Relaxed point defects in CoNiSi4 (P4/mmm)

Each is one defect in a periodic cell, named by the atoms that it adds and removes. Nearby atoms may have rearranged, and its site needn't be the most stable one. Unless it was free, the lattice is the bulk crystal's, which may come from another functional.

Pt in place of one Co atom (Co9Ni10PtSi40), relaxed in r2SCAN:
60
Lattice="3.7727 7.5453 -5.3296 3.7727 7.5453 5.3296 7.5453 -3.7727 5.3296" pbc="T T T"
Ni 5.672 5.647 -2.65
Ni 5.671 9.445 -2.65
Si 5.65 3.766 -1.306
Si 3.774 5.661 -1.303
Si 7.542 5.658 -1.301
Si 5.657 7.546 -1.303
Si 7.552 9.422 -1.306
Si 5.66 11.314 -1.301
Pt 0 0 0
Co 3.764 3.776 0
Co 7.522 3.761 0
Co 3.773 7.545 0
Co 7.542 7.537 0
Co 7.557 11.295 0
Si 3.781 1.9 1.31
Si 7.537 1.872 1.31
Si 5.65 3.766 1.306
Si 3.774 5.661 1.303
Si 7.542 5.658 1.301
Si 5.657 7.546 1.303
Si 9.418 7.554 1.31
Si 7.552 9.422 1.306
Si 5.66 11.314 1.301
Si 9.446 11.309 1.31
Si 2.003 0.003 1.39
Si 9.315 3.77 1.39
Si 11.315 5.775 1.39
Si 7.548 13.088 1.39
Ni 5.672 5.647 2.65
Ni 5.671 9.445 2.65
Ni 5.659 1.886 2.665
Ni 9.419 1.873 2.68
Ni 9.418 5.671 2.68
Ni 9.432 9.432 2.665
Si 7.543 -1.77 3.94
Si 3.775 5.543 3.94
Si 5.775 7.548 3.94
Si 13.088 11.315 3.94
Si 5.645 0.009 4.019
Si 9.43 0.004 4.029
Si 7.539 1.896 4.024
Si 5.673 3.764 4.019
Si 9.433 3.772 4.026
Si 7.549 5.66 4.029
Si 11.317 5.657 4.026
Si 9.441 7.552 4.024
Si 7.554 9.446 4.019
Si 11.309 9.418 4.019
Co 7.533 0.023 5.33
Co 7.549 3.781 5.33
Co 11.327 7.542 5.33
Co 7.569 7.557 5.33
Si 9.43 0.004 6.63
Si 7.539 1.896 6.635
Si 9.433 3.772 6.633
Si 7.549 5.66 6.63
Si 11.317 5.657 6.633
Si 9.441 7.552 6.635
Ni 9.419 1.873 7.979
Ni 9.418 5.671 7.979

Pt in place of one Ni atom (Co10Ni9PtSi40), relaxed in r2SCAN:
60
Lattice="3.7727 7.5453 -5.3296 3.7727 7.5453 5.3296 7.5453 -3.7727 5.3296" pbc="T T T"
Ni 5.679 5.647 -2.665
Pt 5.659 9.432 -2.665
Si 5.672 3.766 -1.326
Si 3.783 5.672 -1.319
Si 7.554 5.661 -1.3
Si 5.661 7.46 -1.232
Si 7.631 9.434 -1.232
Co 3.785 3.786 -0.037
Co 7.545 3.773 0
Co 7.559 7.533 0.037
Co 7.558 11.331 0.037
Si 1.889 -0.086 1.232
Si 3.858 1.889 1.232
Si 11.232 5.656 1.232
Si 7.552 1.899 1.326
Si 5.657 3.781 1.3
Si 9.434 3.764 1.3
Si 3.763 5.646 1.319
Si 7.539 5.646 1.326
Si 5.659 7.543 1.33
Si 9.445 7.535 1.319
Si 7.548 9.432 1.33
Si 9.445 11.311 1.326
Si 7.555 13.218 1.319
Ni 5.671 1.906 2.665
Ni 9.449 1.897 2.665
Ni 5.642 5.648 2.665
Ni 9.42 5.639 2.665
Ni 5.659 9.432 2.665
Ni 9.442 9.415 2.665
Si 7.543 -1.887 4
Si 5.646 0.01 4.011
Si 9.431 0.002 4
Si 7.552 1.899 4.004
Si 5.657 3.781 4.03
Si 9.434 3.764 4.03
Si 3.763 5.646 4.011
Si 7.539 5.646 4.004
Si 5.659 7.543 4
Si 9.445 7.535 4.011
Si 7.548 9.432 4
Si 11.309 9.429 4.03
Si 13.191 11.325 4.004
Si 11.232 5.656 4.098
Si 13.202 7.631 4.098
Co 7.532 0.013 5.292
Co 7.545 3.773 5.33
Co 7.559 7.533 5.292
Co 11.305 3.759 5.367
Co 11.305 7.558 5.367
Si 9.429 0.086 6.562
Si 7.537 1.884 6.629
Si 7.554 5.661 6.629
Si 9.418 7.555 6.649
Si 9.419 3.779 6.655
Si 11.316 5.659 6.659
Si 13.204 7.548 6.659
Ni 9.412 1.898 7.994
Ni 9.421 5.676 7.994
Co 11.305 3.759 10.622

Pt in place of one Si atom (Co10Ni10PtSi39), relaxed in r2SCAN:
60
Lattice="3.7727 7.5453 -5.3296 3.7727 7.5453 5.3296 7.5453 -3.7727 5.3296" pbc="T T T"
Ni 5.644 5.676 -2.655
Ni 5.813 9.426 -2.556
Si 1.904 3.806 -1.355
Si 5.659 3.773 -1.322
Si 3.769 5.661 -1.303
Si 7.541 5.664 -1.315
Si 5.681 7.529 -1.27
Si 7.614 9.415 -1.27
Si 5.675 11.32 -1.277
Co 3.768 3.763 -0.022
Co 7.55 3.782 -0.022
Co 7.573 7.522 0.021
Co 7.562 11.288 0.026
Si 1.835 0.04 1.313
Si 3.806 1.902 1.31
Si 7.57 1.906 1.294
Si 5.659 3.773 1.282
Si 9.464 3.825 1.294
Si 3.748 5.64 1.294
Si 7.512 5.644 1.31
Si 5.661 7.535 1.314
Si 9.483 7.505 1.313
Si 7.561 9.404 1.329
Si 5.666 11.322 1.32
Si 9.432 11.318 1.337
Si 7.557 13.185 1.286
Pt 11.318 5.659 1.366
Ni 5.687 1.91 2.647
Ni 9.458 1.93 2.641
Ni 5.631 5.635 2.647
Ni 5.661 9.428 2.668
Ni 9.447 9.415 2.674
Ni 9.278 5.665 2.774
Si 7.545 -1.886 4.05
Si 5.655 0.02 3.993
Si 7.563 1.951 3.989
Si 5.659 3.773 4.028
Si 3.755 5.595 3.989
Si 11.318 5.659 3.978
Si 5.663 7.525 3.993
Si 7.549 9.427 4.014
Si 11.322 9.43 4.027
Si 13.187 11.285 3.974
Si 9.415 3.771 4.052
Si 7.477 5.675 4.06
Si 9.41 7.562 4.06
Co 7.555 0.121 5.21
Co 3.763 7.424 5.21
Co 11.315 3.772 5.332
Co 11.321 7.546 5.332
Co 7.529 3.803 5.355
Co 7.518 7.569 5.351
Si 9.399 -0.052 6.623
Si 7.533 1.905 6.616
Si 9.425 3.769 6.65
Si 11.318 5.659 6.64
Si 9.429 7.556 6.643
Si 7.529 5.686 6.659
Ni 9.405 1.842 7.97
Ni 9.429 5.662 7.998
